Relaxed structures: Pbam Ru5Si3(010) on Fm-3m RbF(100)

3 cells of Ru5Si3(010) on 4 of RbF(100), with [001] along [011]; the film is strained by +0.7% and −1.6% in the plane and +0.8% along its normal. The learned potential PET-MAD placed the film on the substrate, for up to three pairs of terminations. DFT then relaxed up to 6 Å on each side of the interface, with the rest of the substrate held and the rest of the film rigid, and the same atoms of each slab alone.

The interface (28 F, 28 Rb, 45 Ru and 27 Si atoms), relaxed in r2SCAN+rVV10:
128
Lattice="3.9514 0 0 0 15.8057 0 0 0 46.08" pbc="T T F"
Rb 0 0.001 6.703
Rb 0 3.952 6.703
Rb 0 7.904 6.703
Rb 0 11.855 6.703
F 1.975 1.975 6.756
F 1.975 5.926 6.756
F 1.975 9.878 6.756
F 1.975 13.829 6.756
F 0.001 0.005 9.478
Rb 1.985 1.984 9.508
F 0.001 3.956 9.478
Rb 1.985 5.936 9.508
F 0.001 7.907 9.478
Rb 1.985 9.887 9.508
F 0.001 11.859 9.478
Rb 1.985 13.839 9.508
Rb 0 0 12.303
F 1.976 1.976 12.303
Rb 0 3.951 12.303
F 1.976 5.927 12.303
Rb 0 7.903 12.303
F 1.976 9.879 12.303
Rb 0 11.854 12.303
F 1.976 13.83 12.303
F 0 0 15.097
Rb 1.976 1.976 15.097
F 0 3.951 15.097
Rb 1.976 5.927 15.097
F 0 7.903 15.097
Rb 1.976 9.879 15.097
F 0 11.854 15.097
Rb 1.976 13.83 15.097
Rb 0 0 17.892
F 1.976 1.976 17.892
Rb 0 3.951 17.892
F 1.976 5.927 17.892
Rb 0 7.903 17.892
F 1.976 9.879 17.892
Rb 0 11.854 17.892
F 1.976 13.83 17.892
Rb 1.987 2.035 20.613
Rb 1.987 9.913 20.59
F 0.012 4.043 20.656
F 0.012 7.89 20.661
F 0.012 11.964 20.7
Rb 1.987 13.863 20.712
F 0.011 15.791 20.685
Rb 1.988 5.981 20.754
F 2.002 2.08 23.237
F 2.002 10.024 23.16
Rb 0.025 0.283 23.499
Rb 0.026 4.071 23.49
Rb 0.026 8.077 23.521
Rb 0.026 11.789 23.59
F 2.003 6.127 23.937
F 2.004 13.992 24.086
Si 2.005 14.225 25.919
Ru 2.005 6.373 26.199
Si 2.005 8.97 26.249
Ru 2.006 1.054 26.321
Si 2.006 3.581 26.272
Ru 2.005 11.656 26.384
Ru 0.029 14.806 27.028
Ru 0.03 4.478 27.12
Ru 0.03 9.823 27.152
Si 0.03 1.408 27.609
Si 0.03 6.808 27.576
Si 0.029 12.18 27.643
Ru 2.006 2.796 28.446
Ru 2.006 8.07 28.411
Ru 2.006 13.371 28.446
Ru 2.006 0.13 28.847
Ru 2.006 5.433 28.845
Ru 2.006 10.693 28.901
Si 0.03 4.22 29.6
Si 0.03 9.496 29.642
Si 0.03 14.762 29.63
Ru 0.03 1.836 29.99
Ru 0.03 7.118 29.995
Ru 0.03 12.393 30.036
Si 2.006 0.97 31.082
Ru 2.006 3.599 31.105
Si 2.006 6.232 31.08
Ru 2.006 8.87 31.105
Si 2.006 11.505 31.104
Ru 2.006 14.152 31.104
Ru 0.03 0.105 32.138
Ru 0.03 5.373 32.138
Ru 0.03 10.642 32.138
Si 0.03 2.947 32.436
Si 0.03 8.216 32.436
Si 0.03 13.485 32.436
Ru 2.005 1.804 33.304
Ru 2.005 7.072 33.304
Ru 2.005 12.341 33.304
Ru 2.009 4.439 33.76
Ru 2.009 9.707 33.76
Ru 2.009 14.976 33.76
Si 0.033 0.311 34.631
Si 0.033 5.58 34.631
Si 0.033 10.848 34.631
Ru 0.03 2.733 34.889
Ru 0.03 8.001 34.889
Ru 0.03 13.27 34.889
Ru 2.006 1.009 36.039
Si 2.005 3.612 35.974
Ru 2.006 6.278 36.039
Si 2.005 8.88 35.974
Ru 2.006 11.546 36.039
Si 2.005 14.149 35.974
Ru 0.029 4.521 37.006
Ru 0.029 9.789 37.006
Ru 0.029 15.058 37.006
Si 0.03 1.789 37.196
Si 0.03 7.058 37.196
Si 0.03 12.326 37.196
Ru 2.004 2.916 38.247
Ru 2.004 8.185 38.247
Ru 2.004 13.454 38.247
Ru 2.009 0.226 38.678
Ru 2.009 5.495 38.678
Ru 2.009 10.763 38.678
Si 0.028 3.916 39.363
Si 0.028 9.185 39.363
Si 0.028 14.454 39.363
Ru 0.031 1.407 39.487
Ru 0.031 6.676 39.487
Ru 0.031 11.944 39.487

The strained slab of Pbam Ru5Si3(010) alone (45 Ru and 27 Si atoms), relaxed in r2SCAN+rVV10:
72
Lattice="3.9514 0 0 0 15.8057 0 0 0 26.88" pbc="T T F"
Si 2.013 3.646 6.775
Si 2.013 8.915 6.775
Si 2.013 14.184 6.775
Ru 2.013 1.098 6.896
Ru 2.013 6.367 6.896
Ru 2.013 11.635 6.896
Ru 0.037 4.492 7.718
Ru 0.037 9.761 7.718
Ru 0.037 15.028 7.719
Si 0.037 1.598 8.192
Si 0.037 6.867 8.192
Si 0.037 12.136 8.192
Ru 2.013 2.842 9.015
Ru 2.013 8.111 9.015
Ru 2.013 13.379 9.015
Ru 2.013 0.194 9.454
Ru 2.013 5.463 9.454
Ru 2.013 10.731 9.454
Si 0.037 4.269 10.218
Si 0.037 9.538 10.218
Si 0.037 14.807 10.219
Ru 0.037 1.887 10.6
Ru 0.037 7.156 10.6
Ru 0.037 12.425 10.6
Si 2.013 1.009 11.681
Ru 2.013 3.649 11.693
Si 2.013 6.277 11.681
Ru 2.013 8.918 11.693
Si 2.013 11.546 11.681
Ru 2.013 14.186 11.693
Ru 0.037 0.144 12.729
Ru 0.037 5.413 12.729
Ru 0.037 10.681 12.729
Si 0.038 2.987 13.027
Si 0.038 8.256 13.027
Si 0.038 13.524 13.027
Ru 2.012 1.843 13.896
Ru 2.012 7.112 13.896
Ru 2.012 12.38 13.896
Ru 2.016 4.479 14.351
Ru 2.016 9.747 14.351
Ru 2.016 15.016 14.351
Si 0.041 0.35 15.222
Si 0.041 5.619 15.222
Si 0.041 10.888 15.222
Ru 0.037 2.772 15.48
Ru 0.037 8.041 15.48
Ru 0.037 13.31 15.48
Ru 2.013 1.049 16.63
Si 2.012 3.651 16.565
Ru 2.013 6.317 16.63
Si 2.012 8.92 16.565
Ru 2.013 11.586 16.63
Si 2.012 14.188 16.565
Ru 0.036 4.56 17.598
Ru 0.036 9.829 17.598
Ru 0.036 15.097 17.598
Si 0.037 1.829 17.788
Si 0.037 7.097 17.788
Si 0.037 12.366 17.788
Ru 2.011 2.956 18.838
Ru 2.011 8.224 18.838
Ru 2.011 13.493 18.838
Ru 2.016 0.266 19.269
Ru 2.016 5.534 19.269
Ru 2.016 10.803 19.269
Si 0.035 3.956 19.955
Si 0.035 9.224 19.955
Si 0.035 14.493 19.955
Ru 0.038 1.447 20.079
Ru 0.038 6.715 20.079
Ru 0.038 11.984 20.079

The interface (28 F, 28 Rb, 45 Ru and 27 Si atoms), relaxed in r2SCAN+rVV10:
128
Lattice="3.9514 0 0 0 15.8057 0 0 0 46.08" pbc="T T F"
Rb 0 0.001 6.598
Rb 0 3.952 6.598
Rb 0 7.904 6.598
Rb 0 11.855 6.598
F 1.975 1.975 6.651
F 1.975 5.926 6.651
F 1.975 9.878 6.651
F 1.975 13.829 6.651
F 0.001 0.005 9.372
Rb 1.985 1.984 9.402
F 0.001 3.956 9.372
Rb 1.985 5.936 9.402
F 0.001 7.907 9.372
Rb 1.985 9.887 9.402
F 0.001 11.859 9.372
Rb 1.985 13.839 9.402
Rb 0 0 12.197
F 1.976 1.976 12.197
Rb 0 3.951 12.197
F 1.976 5.927 12.197
Rb 0 7.903 12.197
F 1.976 9.879 12.197
Rb 0 11.854 12.197
F 1.976 13.83 12.197
F 0 0 14.992
Rb 1.976 1.976 14.992
F 0 3.951 14.992
Rb 1.976 5.927 14.992
F 0 7.903 14.992
Rb 1.976 9.879 14.992
F 0 11.854 14.992
Rb 1.976 13.83 14.992
Rb 0 0 17.786
F 1.976 1.976 17.786
Rb 0 3.951 17.786
F 1.976 5.927 17.786
Rb 0 7.903 17.786
F 1.976 9.879 17.786
Rb 0 11.854 17.786
F 1.976 13.83 17.786
Rb 1.976 1.986 20.518
F 0.001 3.954 20.499
Rb 1.976 5.907 20.482
F 0 7.996 20.578
Rb 1.976 9.867 20.641
F 0 15.736 20.595
Rb 1.976 13.861 20.682
F 0 11.84 20.788
F 1.974 2.041 23.137
F 1.974 5.9 23.077
Rb 3.95 3.974 23.331
Rb 3.95 7.676 23.385
Rb 3.95 0.222 23.457
Rb 3.949 11.877 23.61
F 1.974 14.008 23.786
F 1.974 9.674 23.975
Ru 1.972 9.13 26.114
Ru 1.972 14.371 26.122
Ru 1.972 3.866 26.287
Si 1.972 1.167 26.371
Si 1.972 6.465 26.36
Si 1.972 11.729 26.48
Ru 3.948 2.68 27.068
Ru 3.948 7.972 27.079
Ru 3.948 13.233 27.092
Ru 3.948 0.125 27.434
Ru 3.948 5.42 27.453
Ru 3.948 10.667 27.463
Si 1.972 9.621 28.511
Si 1.972 14.926 28.495
Si 1.972 4.372 28.559
Ru 1.972 1.812 28.684
Ru 1.972 7.116 28.695
Ru 1.972 12.385 28.736
Ru 3.948 14.104 29.646
Si 3.948 0.897 29.725
Ru 3.948 3.543 29.675
Si 3.948 6.157 29.729
Ru 3.948 8.824 29.657
Si 3.948 11.418 29.747
Ru 1.973 0.071 30.805
Ru 1.973 5.34 30.805
Ru 1.973 10.595 30.805
Si 1.971 2.946 31.173
Si 1.971 8.212 31.173
Si 1.971 13.504 31.186
Ru 3.946 1.742 31.956
Ru 3.946 7.011 31.956
Ru 3.946 12.279 31.956
Ru 3.95 4.377 32.411
Ru 3.95 9.646 32.411
Ru 3.95 14.914 32.411
Si 1.975 0.249 33.282
Si 1.975 5.518 33.282
Si 1.975 10.786 33.282
Ru 1.971 2.679 33.578
Ru 1.971 7.948 33.578
Ru 1.971 13.217 33.578
Ru 3.947 0.934 34.634
Si 3.946 3.557 34.626
Ru 3.947 6.203 34.634
Si 3.946 8.825 34.626
Ru 3.947 11.472 34.634
Si 3.946 14.094 34.626
Ru 1.971 4.431 35.693
Ru 1.971 9.699 35.693
Ru 1.971 14.968 35.693
Si 1.972 1.56 36.084
Si 1.972 6.829 36.084
Si 1.972 12.097 36.084
Ru 3.947 2.759 36.854
Ru 3.947 8.027 36.854
Ru 3.947 13.296 36.854
Ru 3.946 0.14 37.266
Ru 3.946 5.409 37.266
Ru 3.946 10.677 37.266
Si 1.97 4.167 38.131
Si 1.97 9.435 38.131
Si 1.97 14.704 38.131
Ru 1.972 1.754 38.576
Ru 1.972 7.023 38.576
Ru 1.972 12.291 38.576
Ru 3.945 3.688 39.406
Ru 3.945 8.957 39.406
Ru 3.945 14.225 39.406
Si 3.946 0.924 39.509
Si 3.946 6.192 39.509
Si 3.946 11.461 39.509

The strained slab of Pbam Ru5Si3(010) alone (45 Ru and 27 Si atoms), relaxed in r2SCAN+rVV10:
72
Lattice="3.9514 0 0 0 15.8057 0 0 0 26.88" pbc="T T F"
Ru 1.971 3.887 6.802
Ru 1.971 9.155 6.802
Ru 1.971 14.424 6.802
Si 1.971 1.192 6.904
Si 1.971 6.46 6.904
Si 1.971 11.729 6.904
Ru 3.947 2.664 7.653
Ru 3.947 7.933 7.653
Ru 3.947 13.201 7.653
Ru 3.947 0.119 8.016
Ru 3.947 5.387 8.016
Ru 3.947 10.656 8.016
Si 1.971 4.354 9.099
Si 1.971 9.623 9.099
Si 1.971 14.891 9.099
Ru 1.971 1.806 9.267
Ru 1.971 7.075 9.267
Ru 1.971 12.343 9.267
Ru 3.947 3.53 10.231
Ru 3.947 8.799 10.231
Ru 3.947 14.067 10.231
Si 3.947 0.867 10.294
Si 3.947 6.136 10.294
Si 3.947 11.404 10.294
Ru 1.971 0.038 11.378
Ru 1.971 5.306 11.378
Ru 1.971 10.575 11.378
Si 1.97 2.915 11.735
Si 1.97 8.183 11.735
Si 1.97 13.452 11.735
Ru 3.945 1.712 12.523
Ru 3.945 6.98 12.523
Ru 3.945 12.249 12.523
Ru 3.949 4.347 12.978
Ru 3.949 9.615 12.978
Ru 3.949 14.884 12.978
Si 1.973 0.219 13.849
Si 1.973 5.487 13.849
Si 1.973 10.756 13.849
Ru 1.97 2.649 14.145
Ru 1.97 7.917 14.145
Ru 1.97 13.186 14.145
Ru 3.946 0.904 15.201
Si 3.945 3.526 15.193
Ru 3.946 6.173 15.201
Si 3.945 8.795 15.193
Ru 3.946 11.441 15.201
Si 3.945 14.063 15.193
Ru 1.97 4.4 16.259
Ru 1.97 9.669 16.259
Ru 1.97 14.937 16.259
Si 1.97 1.53 16.651
Si 1.97 6.798 16.651
Si 1.97 12.067 16.651
Ru 3.945 2.728 17.421
Ru 3.945 7.997 17.421
Ru 3.945 13.265 17.421
Ru 3.945 0.11 17.832
Ru 3.945 5.378 17.832
Ru 3.945 10.647 17.832
Si 1.969 4.136 18.698
Si 1.969 9.405 18.698
Si 1.969 14.673 18.698
Ru 1.97 1.724 19.143
Ru 1.97 6.993 19.143
Ru 1.97 12.261 19.143
Ru 3.943 3.658 19.973
Ru 3.943 8.926 19.973
Ru 3.943 14.195 19.973
Si 3.945 0.893 20.076
Si 3.945 6.162 20.076
Si 3.945 11.43 20.076

The interface (28 F, 28 Rb, 45 Ru and 27 Si atoms), relaxed in r2SCAN+rVV10:
128
Lattice="3.9514 0 0 0 15.8057 0 0 0 46.08" pbc="T T F"
Rb 0 0.001 6.663
F 1.975 1.975 6.716
Rb 0 3.952 6.663
F 1.975 5.926 6.716
Rb 0 7.904 6.663
F 1.975 9.878 6.716
Rb 0 11.855 6.663
F 1.975 13.829 6.716
F 0.001 0.005 9.438
F 0.001 3.956 9.438
F 0.001 7.907 9.438
F 0.001 11.859 9.438
Rb 1.985 1.984 9.468
Rb 1.985 5.936 9.468
Rb 1.985 9.887 9.468
Rb 1.985 13.839 9.468
Rb 0 0 12.263
F 1.976 1.976 12.263
Rb 0 3.951 12.263
F 1.976 5.927 12.263
Rb 0 7.903 12.263
F 1.976 9.879 12.263
Rb 0 11.854 12.263
F 1.976 13.83 12.263
F 0 0 15.057
Rb 1.976 1.976 15.057
F 0 3.951 15.057
Rb 1.976 5.927 15.057
F 0 7.903 15.057
Rb 1.976 9.879 15.057
F 0 11.854 15.057
Rb 1.976 13.83 15.057
Rb 0 0 17.851
F 1.976 1.976 17.851
Rb 0 3.951 17.851
F 1.976 5.927 17.851
Rb 0 7.903 17.851
F 1.976 9.879 17.851
Rb 0 11.854 17.851
F 1.976 13.83 17.851
F 0.009 3.922 20.59
Rb 1.984 5.947 20.565
Rb 1.984 9.86 20.608
F 0.009 11.799 20.649
Rb 1.985 13.856 20.624
F 0.009 0.011 20.653
Rb 1.985 1.994 20.722
F 0.009 8.008 20.7
F 1.993 5.982 23.134
F 1.995 13.711 23.326
Rb 0.018 4.032 23.409
Rb 0.019 11.956 23.433
Rb 0.019 15.79 23.509
F 1.994 2.054 23.668
Rb 0.017 7.654 23.784
F 1.996 10.051 24.518
Ru 1.996 2.394 25.971
Si 1.996 10.817 26.076
Ru 1.997 13.267 26.112
Si 1.996 4.936 26.18
Si 1.996 15.745 26.253
Si 0.021 3.238 27.025
Ru 1.997 7.498 26.966
Si 0.021 8.909 27.095
Ru 0.021 11.393 27.224
Si 0.021 13.958 27.204
Ru 0.021 5.672 27.262
Ru 0.021 0.744 27.355
Ru 1.996 9.727 28.278
Ru 1.996 3.944 28.369
Ru 1.996 14.796 28.413
Si 1.997 12.189 28.576
Si 1.996 1.386 28.733
Si 1.996 6.277 28.881
Ru 0.021 7.81 29.199
Ru 0.021 2.53 29.509
Ru 0.021 13.126 29.501
Ru 0.021 5.156 29.943
Ru 0.021 10.473 29.917
Ru 0.021 15.728 29.991
Si 1.996 9.312 30.769
Si 1.996 4.04 30.908
Si 1.996 14.595 30.902
Ru 1.997 6.92 31.095
Ru 1.997 12.163 31.107
Ru 1.997 1.63 31.155
Si 0.022 0.762 32.176
Ru 0.02 3.398 32.181
Si 0.022 6.031 32.176
Ru 0.02 8.666 32.181
Si 0.022 11.3 32.176
Ru 0.02 13.935 32.181
Ru 1.997 5.133 33.247
Ru 1.997 10.401 33.247
Ru 1.997 15.67 33.247
Si 1.997 2.707 33.545
Si 1.997 7.976 33.545
Si 1.997 13.244 33.545
Ru 0.02 1.563 34.414
Ru 0.02 6.832 34.414
Ru 0.02 12.1 34.414
Ru 0.023 4.186 34.878
Ru 0.023 9.455 34.878
Ru 0.023 14.723 34.878
Si 1.999 0.128 35.671
Si 1.999 5.397 35.671
Si 1.999 10.665 35.671
Ru 1.997 2.545 36.098
Ru 1.997 7.814 36.098
Ru 1.997 13.082 36.098
Ru 0.021 0.693 37.046
Ru 0.021 5.961 37.046
Ru 0.021 11.23 37.046
Si 0.022 3.357 37.113
Si 0.022 8.625 37.113
Si 0.022 13.894 37.113
Si 1.995 1.557 38.424
Ru 1.998 4.345 38.387
Si 1.995 6.826 38.424
Ru 1.998 9.613 38.387
Si 1.995 12.094 38.424
Ru 1.998 14.882 38.387
Ru 0.018 2.531 39.308
Ru 0.018 7.8 39.308
Ru 0.018 13.068 39.308
Ru 0.023 5.247 39.51
Ru 0.023 10.516 39.51
Ru 0.023 15.784 39.51

The strained slab of Pbam Ru5Si3(010) alone (45 Ru and 27 Si atoms), relaxed in r2SCAN+rVV10:
72
Lattice="3.9514 0 0 0 15.8057 0 0 0 26.88" pbc="T T F"
Si 2 5.092 6.75
Si 2 10.361 6.75
Si 2 15.629 6.75
Ru 1.999 2.441 6.866
Ru 1.999 7.71 6.866
Ru 2 12.979 6.866
Si 0.024 3.396 7.81
Si 0.024 8.664 7.81
Si 0.024 13.933 7.81
Ru 0.024 0.721 7.891
Ru 0.024 5.99 7.891
Ru 0.024 11.259 7.891
Ru 2 4.249 8.998
Ru 2 9.517 8.998
Ru 2 14.786 8.999
Si 2 1.44 9.233
Si 2 6.709 9.233
Si 2 11.977 9.234
Ru 0.024 2.561 10.088
Ru 0.024 7.83 10.088
Ru 0.024 13.098 10.088
Ru 0.024 5.197 10.545
Ru 0.024 10.466 10.545
Ru 0.024 15.734 10.545
Si 1.999 4.083 11.484
Si 1.999 9.352 11.484
Si 1.999 14.62 11.484
Ru 2 1.642 11.702
Ru 2 6.91 11.702
Ru 2 12.179 11.702
Si 0.025 0.768 12.767
Ru 0.023 3.404 12.772
Si 0.025 6.037 12.767
Ru 0.023 8.672 12.772
Si 0.025 11.305 12.767
Ru 0.023 13.941 12.772
Ru 2 5.139 13.838
Ru 2 10.407 13.838
Ru 2 15.676 13.838
Si 2 2.713 14.136
Si 2 7.981 14.136
Si 2 13.25 14.136
Ru 0.023 1.569 15.005
Ru 0.023 6.838 15.005
Ru 0.023 12.106 15.005
Ru 0.026 4.192 15.469
Ru 0.026 9.46 15.469
Ru 0.026 14.729 15.469
Si 2.002 0.134 16.262
Si 2.002 5.403 16.262
Si 2.002 10.671 16.262
Ru 2 2.551 16.689
Ru 2 7.819 16.689
Ru 2 13.088 16.689
Ru 0.024 0.699 17.636
Ru 0.024 5.967 17.636
Ru 0.024 11.236 17.636
Si 0.025 3.363 17.704
Si 0.025 8.631 17.704
Si 0.025 13.9 17.704
Si 1.998 1.563 19.015
Ru 2.001 4.35 18.978
Si 1.998 6.832 19.015
Ru 2.001 9.619 18.978
Si 1.998 12.1 19.015
Ru 2.001 14.887 18.978
Ru 0.021 2.537 19.899
Ru 0.021 7.806 19.899
Ru 0.021 13.074 19.899
Ru 0.026 5.253 20.1
Ru 0.026 10.521 20.1
Ru 0.026 15.79 20.1
